Relaxed point defects in W4Se11In3 (P-3)

Each is one defect in a periodic cell, named by the atoms that it adds and removes. Nearby atoms may have rearranged, and its site needn't be the most stable one. Unless it was free, the lattice is the bulk crystal's, which may come from another functional.

W in place of one In atom (In17Se66W25, charge -3), loosely relaxed in r2SCAN+rVV10:
108
Lattice="10.014 5.7816 0 0 11.5631 0 0 0 22.3071" pbc="T T T"
Se 3.317 3.761 1.59
Se 1.648 6.655 1.587
Se 4.97 6.657 1.577
Se 8.315 6.651 1.559
Se 3.318 9.549 1.592
Se 6.653 9.556 1.584
Se 9.991 9.553 1.581
Se 1.651 12.439 1.582
Se 4.977 12.433 1.593
Se 8.315 12.437 1.595
Se 6.638 15.315 1.571
Se 10.008 15.316 1.571
W 1.649 4.728 3.234
W 4.988 4.733 3.234
W 3.312 7.62 3.242
W 6.639 7.619 3.216
W 9.988 7.617 3.219
W 1.645 10.514 3.236
W 4.984 10.509 3.246
W 8.323 10.507 3.241
W 3.313 13.396 3.245
W 6.64 13.401 3.244
W 9.992 13.397 3.237
W 8.319 16.267 3.196
Se 8.309 6.616 4.826
Se 3.324 3.769 4.894
Se 1.644 6.648 4.897
Se 4.985 6.659 4.891
Se 6.658 9.536 4.894
Se 10 9.538 4.886
Se 3.311 9.55 4.902
Se 1.627 12.443 4.899
Se 4.979 12.432 4.908
Se 8.318 12.439 4.896
Se 6.66 15.333 4.888
Se 9.986 15.329 4.877
Se 8.796 7.776 7.505
Se 9.245 15.566 8.406
Se 2.272 3.967 8.505
Se 5.568 5.883 8.461
Se 2.316 7.789 8.45
Se 5.674 9.617 8.62
Se 9.076 11.333 8.602
Se 5.855 13.694 8.562
Se 1.999 11.774 8.85
W 9.506 6.46 9.26
In 3.57 2.094 9.776
In 0.049 7.664 9.776
In 3.367 9.736 9.85
In 6.785 11.636 9.821
In 7.182 4.4 9.917
In 3.405 5.867 9.863
In 0.102 3.345 9.96
In 7.016 7.607 10.002
In 9.814 6.135 12.045
In 3.317 2.095 12.545
In 3.266 9.766 12.624
In 6.68 11.647 12.608
In 9.99 13.606 12.563
In 6.75 4.026 12.651
In 0.026 4.077 12.67
In 3.322 5.951 12.668
In 6.544 7.824 12.733
Se 0.894 9.976 13.668
Se 1.098 1.985 13.874
Se 4.428 11.724 13.946
Se 4.473 3.991 13.967
Se 7.876 5.956 14.004
Se 7.767 9.758 14.049
Se 7.797 13.591 13.993
Se 1.124 6.02 14.1
Se 4.333 7.896 14.129
Se 1.671 4.767 17.377
Se 5.01 4.787 17.38
Se 3.317 7.66 17.387
Se 6.672 7.669 17.363
Se 10.001 7.667 17.364
Se 5.009 10.548 17.369
Se 1.671 10.559 17.362
Se 8.35 10.571 17.382
Se 6.663 13.448 17.377
Se 10.011 13.45 17.368
Se 3.336 13.452 17.361
Se 8.346 16.33 17.37
W -0.001 3.808 19.028
W 3.341 3.81 19.027
W 1.658 6.696 19.034
W 5.003 6.709 19.03
W 8.341 6.699 19.02
W 0.003 9.594 19.024
W 3.336 9.593 19.025
W 6.679 9.594 19.024
W 1.664 12.488 19.015
W 4.998 12.479 19.023
W 8.342 12.492 19.03
W 6.675 15.375 19.029
Se 1.669 4.767 20.682
Se 5.007 4.78 20.68
Se 3.329 7.667 20.682
Se 6.677 7.668 20.676
Se 10.009 7.661 20.674
Se 1.669 10.563 20.673
Se 5.006 10.553 20.676
Se 8.345 10.56 20.679
Se 3.331 13.444 20.673
Se 6.665 13.447 20.678
Se 10.009 13.452 20.681
Se 8.346 16.338 20.676

W in place of one In atom (In17Se66W25, charge -2, atomic moments summing to 0.9 μB), loosely relaxed in r2SCAN+rVV10:
108
Lattice="10.014 5.7816 0 0 11.5631 0 0 0 22.3071" pbc="T T T"
Se 3.305 3.743 1.572
Se 1.632 6.642 1.573
Se 4.958 6.641 1.57
Se 8.302 6.633 1.553
Se 3.299 9.532 1.581
Se 6.638 9.535 1.57
Se 9.977 9.534 1.568
Se 1.632 12.419 1.573
Se 4.964 12.416 1.579
Se 8.303 12.421 1.578
Se 6.627 15.298 1.561
Se 9.989 15.3 1.566
W 1.64 4.714 3.217
W 4.972 4.712 3.222
W 3.294 7.605 3.23
W 6.632 7.602 3.208
W 9.969 7.6 3.211
W 1.629 10.495 3.229
W 4.969 10.491 3.23
W 8.307 10.493 3.224
W 3.296 13.382 3.229
W 6.63 13.382 3.229
W 9.976 13.38 3.227
W 8.304 16.253 3.194
Se 8.294 6.603 4.827
Se 3.308 3.75 4.877
Se 1.629 6.632 4.883
Se 4.97 6.642 4.875
Se 3.299 9.533 4.889
Se 6.643 9.522 4.876
Se 9.991 9.531 4.86
Se 1.615 12.427 4.882
Se 4.963 12.414 4.885
Se 8.302 12.42 4.882
Se 6.643 15.312 4.876
Se 9.97 15.309 4.875
Se 8.892 7.948 7.495
Se 5.755 13.533 8.444
Se 2.355 4.042 8.537
Se 2.307 7.887 8.469
Se 5.62 5.866 8.569
Se 5.738 9.593 8.594
Se 9.099 11.474 8.575
Se 2.112 11.78 8.692
Se 9.08 15.752 8.693
W 9.689 6.614 9.189
In 3.519 2.097 9.822
In 0.076 7.764 9.833
In 6.829 11.584 9.84
In 6.767 3.937 9.887
In 3.398 5.983 9.92
In 3.454 9.782 9.868
In 0.148 3.548 9.97
In 7.115 7.58 9.976
In 9.913 6.207 11.97
In 3.355 2.14 12.597
In 0.024 7.89 12.609
In 3.315 9.832 12.642
In 6.713 11.709 12.626
In 6.729 4.056 12.668
In 0.073 4.175 12.698
In 3.343 6.03 12.724
In 6.589 7.906 12.683
Se 0.94 10.075 13.645
Se 1.112 2.056 13.861
Se 7.929 5.99 13.885
Se 4.471 4.052 14.007
Se 7.808 9.81 14.037
Se 4.471 11.778 13.974
Se 7.824 13.652 14.003
Se 4.41 7.968 14.13
Se 1.156 6.099 14.16
Se 1.661 4.734 17.384
Se 5.002 4.756 17.391
Se 3.309 7.627 17.39
Se 6.663 7.637 17.37
Se 9.992 7.636 17.371
Se 1.661 10.528 17.367
Se 5 10.517 17.376
Se 8.342 10.538 17.39
Se 3.327 13.421 17.368
Se 6.653 13.415 17.382
Se 10 13.419 17.377
Se 8.334 16.301 17.373
W 3.332 3.779 19.033
W 1.65 6.665 19.037
W 4.995 6.678 19.035
W 8.331 6.668 19.025
W 3.326 9.561 19.029
W 6.67 9.562 19.029
W 10.004 9.558 19.034
W 4.99 12.448 19.028
W 1.656 12.455 19.02
W 8.331 12.46 19.036
W 6.667 15.343 19.034
W 10.007 15.346 19.027
Se 1.659 4.737 20.686
Se 4.998 4.748 20.684
Se 3.32 7.636 20.684
Se 6.667 7.636 20.68
Se 10.001 7.629 20.677
Se 1.659 10.531 20.675
Se 4.996 10.521 20.679
Se 8.335 10.528 20.684
Se 3.322 13.413 20.677
Se 6.656 13.415 20.683
Se 10 13.421 20.684
Se 8.337 16.306 20.679

W in place of one Se atom (In18Se65W25, charge +2), relaxed in r2SCAN+rVV10:
108
Lattice="10.014 5.7816 0 0 11.5631 0 0 0 22.3071" pbc="T T T"
W 1.649 0.96 1.526
Se 6.646 3.84 1.545
Se 3.299 3.852 1.549
Se 1.661 6.771 1.545
Se 6.707 9.616 1.545
Se 9.998 15.449 1.549
Se 0.026 3.852 1.554
Se 4.999 6.746 1.552
Se 8.354 6.716 1.553
Se 3.354 9.668 1.559
Se 4.98 12.485 1.555
Se 8.338 12.531 1.552
W 0.053 1.89 3.203
W 3.259 1.887 3.188
W 4.987 4.81 3.199
W 1.664 4.858 3.211
W 3.329 7.724 3.201
W 6.681 7.699 3.203
W 5.051 10.566 3.215
W 8.355 10.597 3.204
W 1.664 10.679 3.198
W 6.65 13.482 3.199
W 10.007 13.509 3.199
W 8.302 16.355 3.211
Se 3.316 3.869 4.849
Se 4.995 6.745 4.844
Se 4.998 12.488 4.849
Se 8.335 12.538 4.843
Se 6.631 3.829 4.863
Se 0.022 3.878 4.863
Se 8.329 6.701 4.857
Se 1.661 6.783 4.857
Se 3.366 9.646 4.861
Se 6.722 9.611 4.864
Se 9.987 15.43 4.853
Se 1.656 0.972 4.964
Se 2.21 3.867 8.365
Se 5.572 5.769 8.357
Se 2.247 7.729 8.358
Se 8.92 7.724 8.364
Se 5.545 9.649 8.357
Se 2.236 11.544 8.381
Se 8.913 11.539 8.362
Se 5.574 13.502 8.354
Se 8.892 15.433 8.365
In 0.004 0.012 9.745
In 3.343 1.937 9.716
In 3.344 5.792 9.731
In 0.008 7.711 9.706
In 6.679 7.719 9.707
In 6.68 11.571 9.726
In 0.007 3.854 9.772
In 6.677 3.857 9.754
In 3.347 9.637 9.774
In 3.339 1.931 12.499
In 6.679 3.856 12.54
In 3.34 5.78 12.522
In 0.001 7.71 12.491
In 6.67 7.708 12.493
In 6.675 11.557 12.517
In 10.008 17.334 12.537
In 0 3.85 12.557
In 3.34 9.63 12.559
Se 1.13 1.914 13.892
Se 4.445 3.848 13.886
Se 1.111 5.805 13.884
Se 7.777 5.803 13.891
Se 4.47 7.695 13.894
Se 1.1 9.62 13.896
Se 7.772 9.624 13.886
Se 4.451 11.584 13.887
Se 7.804 13.482 13.877
Se 3.346 1.935 17.444
Se 5.009 4.829 17.45
Se 0.002 7.72 17.444
Se 6.684 7.71 17.443
Se 8.358 10.61 17.449
Se 1.676 4.82 17.451
Se 3.335 7.72 17.452
Se 10.007 7.717 17.451
Se 1.677 10.606 17.452
Se 5.016 10.597 17.451
Se 6.669 13.492 17.45
Se 8.351 16.379 17.452
W 1.673 0.973 19.085
W 0.01 3.86 19.106
W 3.341 3.859 19.104
W 6.676 3.857 19.101
W 8.349 6.743 19.105
W 1.67 6.753 19.1
W 5.011 6.754 19.098
W 0.006 9.645 19.106
W 3.347 9.646 19.108
W 6.691 9.636 19.098
W 5.008 12.524 19.105
W 8.349 12.535 19.098
Se 1.675 4.829 20.748
Se 5.01 4.828 20.746
Se 8.344 4.817 20.748
Se 0.001 7.716 20.746
Se 3.341 7.715 20.747
Se 6.68 7.711 20.746
Se 5.023 10.597 20.748
Se 8.353 10.609 20.746
Se 6.677 13.493 20.746
Se 0.02 1.921 20.757
Se 3.326 1.923 20.754
Se 1.674 10.631 20.758

W in place of one Se atom (In18Se65W25, charge -2), loosely relaxed in r2SCAN+rVV10:
108
Lattice="10.014 5.7816 0 0 11.5631 0 0 0 22.3071" pbc="T T T"
Se 0.032 3.959 1.535
Se 3.534 9.448 1.53
Se 3.358 3.717 1.727
Se 5.108 6.603 1.68
Se 8.382 6.631 1.689
Se 1.731 6.676 1.673
Se 0.003 9.528 1.659
Se 6.755 9.546 1.683
Se 4.979 12.445 1.719
Se 8.34 12.506 1.674
Se 6.709 15.329 1.729
Se 1.594 12.387 1.855
W 1.875 10.22 3.235
W 1.663 4.756 3.318
W 0.04 7.635 3.319
W 3.453 7.593 3.301
W 6.753 7.608 3.339
W 9.909 7.943 3.258
W 5.051 10.461 3.311
W 8.403 10.596 3.31
W 5.038 4.715 3.364
W 3.303 13.357 3.411
W 6.674 13.406 3.36
W 8.391 16.268 3.389
W 1.135 12.095 4.623
Se 3.31 3.731 5.007
Se 0.019 3.899 5.028
Se 5.077 6.648 4.994
Se 1.741 6.666 4.955
Se 8.462 6.672 5.031
Se 0.106 9.536 5.012
Se 3.464 9.464 5
Se 6.753 9.567 4.956
Se 4.973 12.376 5.004
Se 8.368 12.487 4.987
Se 6.694 15.318 5.031
Se 1.754 11.983 7.021
Se 5.481 9.815 8.316
Se 5.534 13.572 8.327
Se 8.778 15.51 8.325
Se 5.448 5.868 8.42
Se 8.668 7.964 8.354
Se 8.972 11.666 8.382
Se 2.198 3.806 8.529
Se 2.23 8.006 8.472
In 0.174 0.21 9.186
In 3.267 13.152 9.624
In 6.466 7.876 9.749
In 3.234 10.2 9.659
In 6.705 11.671 9.688
In 9.975 13.661 9.724
In 6.568 3.932 9.753
In 3.215 5.902 9.769
In 9.946 9.713 9.805
In 0.133 0.146 12.092
In 3.42 2.049 12.41
In 3.424 9.688 12.438
In 6.654 3.922 12.515
In 6.591 7.815 12.509
In 6.659 11.645 12.5
In 9.988 13.604 12.489
In 3.319 5.888 12.561
In 9.984 9.721 12.571
Se 7.947 5.891 13.609
Se 1.092 9.823 13.693
Se 1.147 1.961 13.758
Se 4.458 3.97 13.921
Se 1.068 5.911 13.906
Se 7.738 9.706 13.901
Se 4.457 11.67 13.884
Se 7.785 13.576 13.889
Se 4.444 7.78 13.975
Se 0.007 1.901 17.428
Se 1.685 4.783 17.429
Se 5.024 4.798 17.433
Se 0.012 7.684 17.423
Se 3.342 7.681 17.436
Se 6.69 7.681 17.422
Se 1.687 10.576 17.429
Se 5.022 10.565 17.429
Se 8.363 10.58 17.432
Se 3.35 13.463 17.422
Se 6.679 13.463 17.43
Se 8.36 16.35 17.425
W 0.015 3.826 19.084
W 3.356 3.824 19.08
W 1.678 6.713 19.079
W 5.021 6.719 19.082
W 8.358 6.716 19.08
W 0.017 9.609 19.079
W 3.353 9.608 19.086
W 6.693 9.607 19.078
W 1.682 12.502 19.079
W 5.017 12.496 19.08
W 8.356 12.505 19.08
W 6.69 15.39 19.082
Se 0.012 1.898 20.737
Se 1.688 4.788 20.733
Se 5.021 4.79 20.737
Se 0.013 7.681 20.733
Se 3.347 7.676 20.733
Se 6.691 7.681 20.734
Se 1.684 10.576 20.737
Se 5.026 10.571 20.734
Se 8.357 10.578 20.732
Se 3.348 13.46 20.736
Se 6.683 13.463 20.736
Se 8.36 16.352 20.733

W in place of one Se atom (In18Se65W25, charge -4), loosely relaxed in r2SCAN+rVV10:
108
Lattice="10.014 5.7816 0 0 11.5631 0 0 0 22.3071" pbc="T T T"
Se 8.223 6.502 1.477
Se 5.227 12.29 1.466
Se 0.059 3.74 1.622
Se 3.379 3.747 1.621
Se 4.977 6.594 1.618
Se 3.349 9.541 1.645
Se 6.747 9.455 1.637
Se 8.467 12.372 1.619
Se 6.703 15.243 1.639
Se 1.714 6.608 1.668
Se 0.075 9.536 1.651
Se 1.713 12.528 1.795
W 9.706 7.547 3.191
W 5.089 10.478 3.25
W 3.744 13.332 3.185
W 1.716 4.688 3.336
W 5.019 4.673 3.282
W 6.66 7.488 3.252
W 0.057 7.59 3.299
W 3.367 7.594 3.296
W 8.434 10.45 3.279
W 1.715 10.542 3.319
W 6.781 13.275 3.254
W 8.357 16.26 3.261
W 1.723 1.5 4.585
Se 5.006 6.6 4.94
Se 6.726 9.455 4.889
Se 0.059 9.573 4.936
Se 3.383 9.578 4.935
Se 8.431 12.374 4.945
Se 6.727 15.237 4.904
Se 0.05 3.647 4.976
Se 3.39 3.648 4.966
Se 1.716 6.634 4.969
Se 8.275 6.552 4.965
Se 5.17 12.328 4.96
Se 1.814 12.217 6.79
Se 8.579 8.169 8.316
Se 2.101 4.161 8.408
Se 5.444 6.011 8.477
Se 2.187 8.111 8.54
Se 5.389 9.904 8.452
Se 8.78 11.987 8.532
Se 5.295 13.727 8.467
Se 8.888 15.829 8.467
In 0.225 0.601 9.485
In 2.845 1.759 9.604
In 9.877 9.932 9.722
In 6.59 4.062 9.764
In 3.202 6.058 9.823
In 6.479 7.995 9.833
In 6.495 11.83 9.792
In 3.121 10.295 9.873
In 9.969 13.908 9.863
In 3.29 1.936 12.402
In 0.106 11.52 12.362
In 6.666 3.942 12.548
In 9.993 9.687 12.498
In 3.346 5.888 12.617
In 6.646 7.745 12.602
In 0.015 7.874 12.626
In 3.39 9.511 12.636
In 6.551 11.656 12.576
Se 1.074 1.993 13.865
Se 4.419 3.86 13.87
Se 7.874 5.831 13.873
Se 1.067 5.853 13.913
Se 7.757 9.733 13.889
Se 7.758 13.564 13.924
Se 4.371 11.64 13.984
Se 1.131 9.7 14.085
Se 4.561 7.63 14.169
Se 0.029 1.854 17.407
Se 1.709 4.739 17.406
Se 5.045 4.756 17.399
Se 0.037 7.64 17.396
Se 3.358 7.639 17.412
Se 6.714 7.635 17.396
Se 1.714 10.541 17.414
Se 5.047 10.519 17.403
Se 8.388 10.534 17.406
Se 3.375 13.419 17.399
Se 6.702 13.414 17.404
Se 8.389 16.304 17.398
W 6.715 15.347 19.049
W 0.038 3.78 19.06
W 3.382 3.78 19.056
W 1.699 6.67 19.059
W 5.042 6.678 19.054
W 8.38 6.667 19.058
W 0.043 9.564 19.055
W 3.377 9.566 19.062
W 6.717 9.562 19.054
W 5.04 12.447 19.058
W 1.707 12.463 19.063
W 8.384 12.459 19.056
Se 0.032 1.853 20.717
Se 1.709 4.742 20.711
Se 5.049 4.749 20.707
Se 0.036 7.64 20.712
Se 3.369 7.636 20.713
Se 6.709 7.636 20.707
Se 1.707 10.535 20.718
Se 5.049 10.519 20.712
Se 8.382 10.53 20.711
Se 3.378 13.419 20.716
Se 6.712 13.42 20.706
Se 8.383 16.3 20.706

W in place of one Se atom (In18Se65W25, charge +1, atomic moments summing to 0.9 μB), relaxed in r2SCAN+rVV10:
108
Lattice="10.014 5.7816 0 0 11.5631 0 0 0 22.3071" pbc="T T T"
Se 6.642 3.841 1.545
Se 1.659 6.772 1.546
Se 6.704 9.62 1.546
W 1.666 12.517 1.459
Se 0.038 3.836 1.563
Se 3.299 3.837 1.551
Se 4.999 6.744 1.555
Se 8.374 6.708 1.565
Se 3.342 9.684 1.565
Se 4.966 12.5 1.557
Se 8.337 12.534 1.556
Se 9.998 15.469 1.56
W 0.075 1.874 3.21
W 3.266 1.901 3.217
W 4.99 4.806 3.203
W 8.294 4.789 3.212
W 1.667 4.853 3.206
W 3.325 7.726 3.199
W 6.681 7.701 3.201
W 5.043 10.575 3.21
W 8.355 10.598 3.203
W 1.652 10.698 3.213
W 6.647 13.491 3.201
W 10.009 13.511 3.2
Se 4.994 6.748 4.839
Se 8.335 12.54 4.838
Se 6.633 3.831 4.872
Se 0.015 3.875 4.853
Se 3.318 3.873 4.861
Se 8.328 6.714 4.852
Se 1.662 6.777 4.853
Se 3.361 9.645 4.852
Se 6.716 9.617 4.856
Se 4.996 12.493 4.854
Se 9.99 15.424 4.857
Se 1.656 0.974 4.967
Se 2.21 3.865 8.375
Se 5.571 5.768 8.366
Se 2.249 7.728 8.369
Se 8.924 7.722 8.374
Se 5.545 9.648 8.367
Se 2.236 11.542 8.392
Se 8.913 11.543 8.372
Se 5.579 13.504 8.363
Se 8.889 15.43 8.37
In 0.002 0.004 9.748
In 3.346 1.936 9.717
In 3.344 5.79 9.736
In 0.008 7.715 9.709
In 6.681 7.717 9.709
In 6.68 11.57 9.73
In 0.006 3.856 9.776
In 6.679 3.859 9.76
In 3.348 9.635 9.78
In 3.339 1.928 12.499
In 6.674 3.855 12.546
In 3.342 5.781 12.526
In 0.002 7.705 12.493
In 6.674 7.707 12.493
In -0.001 11.56 12.539
In 6.678 11.56 12.52
In -0.001 3.85 12.56
In 3.34 9.632 12.562
Se 1.134 1.92 13.901
Se 4.439 3.845 13.892
Se 1.114 5.801 13.891
Se 7.781 5.803 13.894
Se 4.473 7.698 13.898
Se 1.097 9.619 13.898
Se 7.77 9.624 13.892
Se 4.453 11.585 13.893
Se 7.807 13.485 13.884
Se 3.346 1.933 17.437
Se 1.675 4.818 17.446
Se 5.009 4.828 17.445
Se 0.002 7.717 17.439
Se 3.334 7.717 17.447
Se 6.682 7.709 17.438
Se 10.005 7.715 17.444
Se 1.676 10.604 17.445
Se 5.016 10.595 17.446
Se 8.356 10.608 17.445
Se 6.669 13.491 17.445
Se 8.35 16.378 17.446
W 1.672 0.971 19.077
W 0.008 3.858 19.1
W 3.341 3.858 19.098
W 6.676 3.856 19.095
W 8.348 6.742 19.097
W 1.67 6.75 19.095
W 5.01 6.753 19.093
W 0.005 9.642 19.098
W 3.345 9.643 19.101
W 6.689 9.635 19.093
W 5.007 12.523 19.098
W 8.349 12.534 19.093
Se 0.016 1.92 20.748
Se 3.325 1.921 20.747
Se 1.674 4.826 20.744
Se 5.009 4.826 20.742
Se 8.344 4.816 20.743
Se 0.001 7.714 20.742
Se 3.34 7.713 20.743
Se 6.679 7.71 20.742
Se 1.673 10.627 20.749
Se 5.021 10.596 20.744
Se 8.352 10.608 20.742
Se 6.676 13.492 20.742

W in place of one Se atom (In18Se65W25, charge -1, atomic moments summing to 0.9 μB), loosely relaxed in r2SCAN+rVV10:
108
Lattice="10.014 5.7816 0 0 11.5631 0 0 0 22.3071" pbc="T T T"
Se 3.51 9.442 1.546
Se 0.035 3.91 1.551
Se 8.35 6.602 1.639
Se 10.01 15.283 1.626
Se 3.367 3.71 1.704
Se 1.72 6.645 1.679
Se 5.083 6.588 1.671
Se 6.74 9.523 1.687
Se 4.992 12.425 1.7
Se 8.338 12.47 1.663
Se 6.709 15.309 1.727
Se 1.617 12.382 1.836
W 9.857 7.853 3.233
W 1.817 10.208 3.227
W 1.687 4.711 3.318
W 0.017 7.613 3.313
W 3.435 7.578 3.299
W 6.736 7.566 3.331
W 5.038 10.463 3.31
W 8.399 10.564 3.306
W 5.031 4.701 3.356
W 3.339 13.366 3.399
W 6.681 13.378 3.35
W 8.413 16.272 3.363
W 1.258 12.153 4.657
Se 1.722 6.638 4.948
Se 6.74 9.537 4.945
Se 3.329 3.72 5.016
Se 0.016 3.835 5.002
Se 5.06 6.629 4.99
Se 8.444 6.645 5.025
Se 0.092 9.518 5.002
Se 3.436 9.459 4.985
Se 4.99 12.371 5.006
Se 8.365 12.455 4.985
Se 6.714 15.309 5.006
Se 1.733 12.02 7.033
Se 5.465 9.862 8.329
Se 5.528 13.609 8.346
Se 8.797 15.555 8.324
Se 5.445 5.91 8.403
Se 8.693 7.972 8.37
Se 8.965 11.692 8.387
Se 2.199 3.83 8.541
Se 2.225 8.048 8.468
In 0.165 0.227 9.285
In 6.578 3.986 9.743
In 6.469 7.913 9.74
In 3.216 10.243 9.683
In 6.702 11.706 9.708
In 3.285 13.224 9.694
In 9.973 13.688 9.728
In 3.219 5.946 9.767
In 9.946 9.747 9.82
In 0.126 0.176 12.176
In 3.421 2.071 12.473
In 6.657 3.963 12.507
In 6.591 7.854 12.502
In 3.41 9.739 12.461
In 6.653 11.684 12.52
In 9.986 13.632 12.496
In 3.303 5.924 12.558
In 9.98 9.746 12.588
Se 7.922 5.93 13.637
Se 1.088 9.838 13.729
Se 1.148 2.002 13.802
Se 4.462 4.018 13.916
Se 1.062 5.939 13.912
Se 7.733 9.741 13.906
Se 4.46 11.696 13.923
Se 7.781 13.621 13.889
Se 4.437 7.818 13.959
Se 0.012 1.886 17.421
Se 1.691 4.768 17.421
Se 5.03 4.783 17.426
Se 0.017 7.669 17.415
Se 3.348 7.666 17.427
Se 6.695 7.666 17.415
Se 5.028 10.55 17.422
Se 1.693 10.561 17.421
Se 8.369 10.565 17.425
Se 3.356 13.448 17.415
Se 6.685 13.447 17.422
Se 8.366 16.335 17.417
W 0.021 3.811 19.076
W 3.362 3.809 19.073
W 1.684 6.698 19.071
W 5.026 6.705 19.074
W 8.363 6.7 19.072
W 0.023 9.593 19.07
W 3.358 9.593 19.077
W 6.699 9.592 19.071
W 1.687 12.486 19.07
W 5.022 12.481 19.072
W 8.362 12.489 19.073
W 6.696 15.374 19.073
Se 0.018 1.883 20.727
Se 1.693 4.773 20.723
Se 5.028 4.775 20.726
Se 0.019 7.666 20.723
Se 3.352 7.661 20.724
Se 6.696 7.666 20.724
Se 1.689 10.561 20.727
Se 5.031 10.556 20.724
Se 8.363 10.561 20.723
Se 3.354 13.445 20.726
Se 6.689 13.448 20.726
Se 8.366 16.335 20.721

W in place of one Se atom (In18Se65W25, charge -3, atomic moments summing to 0.6 μB), relaxed in r2SCAN+rVV10:
108
Lattice="10.014 5.7816 0 0 11.5631 0 0 0 22.3071" pbc="T T T"
Se 8.212 6.49 1.495
Se 5.211 12.284 1.499
Se 3.379 3.739 1.638
Se 4.971 6.584 1.64
Se 8.46 12.354 1.641
Se 0.058 3.718 1.65
Se 1.708 6.591 1.69
Se 6.741 9.448 1.655
Se 0.069 9.523 1.674
Se 3.343 9.528 1.667
Se 6.699 15.231 1.656
Se 1.704 12.511 1.818
W 9.697 7.519 3.215
W 3.721 13.334 3.212
W 5.02 4.66 3.303
W 6.654 7.482 3.272
W 0.05 7.573 3.32
W 3.358 7.582 3.317
W 8.427 10.432 3.302
W 1.712 10.528 3.344
W 5.081 10.461 3.273
W 6.775 13.269 3.274
W 8.346 16.248 3.281
W 1.724 4.669 3.358
W 1.705 1.478 4.609
Se 6.721 9.443 4.911
Se 6.724 15.224 4.925
Se 0.054 3.624 4.997
Se 3.399 3.642 4.995
Se 8.259 6.536 4.987
Se 1.71 6.617 4.989
Se 4.999 6.591 4.957
Se 0.052 9.56 4.955
Se 3.377 9.563 4.958
Se 5.161 12.319 4.974
Se 8.422 12.36 4.963
Se 1.856 12.226 6.854
Se 8.678 8.09 8.344
Se 5.466 9.899 8.401
Se 5.416 13.713 8.423
Se 8.871 15.745 8.413
Se 2.152 4.074 8.464
Se 5.464 6 8.456
Se 2.194 8.109 8.482
Se 8.866 11.888 8.478
In 0.299 0.458 9.366
In 3.015 13.29 9.576
In 3.186 10.275 9.739
In 6.613 4.067 9.767
In 3.221 6.062 9.794
In 6.528 7.974 9.796
In 9.92 9.879 9.772
In 6.593 11.811 9.761
In 9.972 13.841 9.809
In 10.003 5.917 12.29
In 3.273 2.056 12.387
In 6.623 4.026 12.545
In 3.316 9.726 12.54
In 3.288 5.976 12.583
In 6.589 7.849 12.569
In 9.96 9.775 12.551
In 6.566 11.732 12.553
In 9.974 13.706 12.579
Se 1.067 2.054 13.846
Se 4.373 3.978 13.86
Se 7.806 5.941 13.852
Se 1.039 5.955 13.924
Se 1.051 9.844 13.927
Se 7.711 9.799 13.899
Se 4.366 11.75 13.931
Se 7.728 13.654 13.914
Se 4.436 7.826 14.038
Se 0.031 1.832 17.417
Se 1.711 4.717 17.417
Se 5.048 4.731 17.414
Se 0.038 7.618 17.409
Se 3.363 7.614 17.421
Se 6.714 7.615 17.407
Se 1.715 10.515 17.421
Se 5.048 10.5 17.412
Se 8.391 10.512 17.419
Se 3.376 13.398 17.411
Se 6.705 13.391 17.417
Se 8.389 16.283 17.409
W 0.04 3.757 19.07
W 3.382 3.759 19.068
W 1.702 6.648 19.069
W 8.381 6.646 19.067
W 5.043 6.655 19.065
W 0.044 9.543 19.065
W 3.378 9.542 19.07
W 6.719 9.541 19.063
W 1.708 12.438 19.07
W 5.042 12.426 19.069
W 8.385 12.436 19.067
W 6.717 15.323 19.062
Se 0.034 1.83 20.726
Se 1.71 4.72 20.722
Se 5.051 4.726 20.719
Se 0.039 7.618 20.723
Se 3.372 7.614 20.723
Se 6.711 7.615 20.717
Se 1.709 10.512 20.726
Se 5.049 10.497 20.721
Se 8.385 10.507 20.722
Se 3.377 13.395 20.726
Se 6.714 13.397 20.718
Se 8.386 16.28 20.717
